Relaxed crystal structures

Cu2CdSnTe4 (Pmn21), relaxed in r2SCAN+rVV10:
{"group": "Pmn2_1", "cell": {"a": 8.758, "b": 7.536, "c": 7.202}, "sites": [["Cu", "4b", 0.2506, 0.3336, 0], ["Cd", "2a", 0, 0.8403, -0.0006], ["Sn", "2a", 0, 0.1666, 0.4985], ["Te", "2a", 0, 0.8114, 0.3909], ["Te", "2a", 0, 0.1977, 0.8862], ["Te", "4b", 0.2485, 0.3532, 0.356]]}

ZnAu2SnTe4 (I-4), no spin, relaxed in r2SCAN+rVV10:
{"group": "I-4", "cell": {"a": 6.304, "c": 12.458}, "sites": [["Au", "2a", 0, 0, 0], ["Au", "2c", 0, 0.5, 0.25], ["Zn", "2d", 0, 0.5, 0.75], ["Sn", "2b", 0, 0, 0.5], ["Te", "8g", 0.2609, 0.2507, 0.3692]]}

Ag2Te (Pn-3m), no spin, relaxed in r2SCAN+rVV10:
{"group": "Pn-3m", "origin": 1, "cell": {"a": 5.99}, "sites": [["Ag", "4b", 0.25, 0.25, 0.25], ["Te", "2a", 0, 0, 0]]}

Ag2CdSnTe4 (I4/mmm), no spin, relaxed in r2SCAN+rVV10:
{"group": "I4/mmm", "cell": {"a": 5.992, "c": 11.878}, "sites": [["Ag", "4d", 0, 0.5, 0.25], ["Cd", "2a", 0, 0, 0], ["Sn", "2b", 0, 0, 0.5], ["Te", "4c", 0, 0.5, 0], ["Te", "4e", 0, 0, 0.248]]}

Cu2CdSnTe4 (I-4), relaxed in r2SCAN+rVV10:
{"group": "I-4", "cell": {"a": 6.193, "c": 12.388}, "sites": [["Cu", "2a", 0, 0, 0], ["Cu", "2c", 0, 0.5, 0.25], ["Cd", "2d", 0, 0.5, 0.75], ["Sn", "2b", 0, 0, 0.5], ["Te", "8g", 0.2486, 0.2842, 0.3744]]}
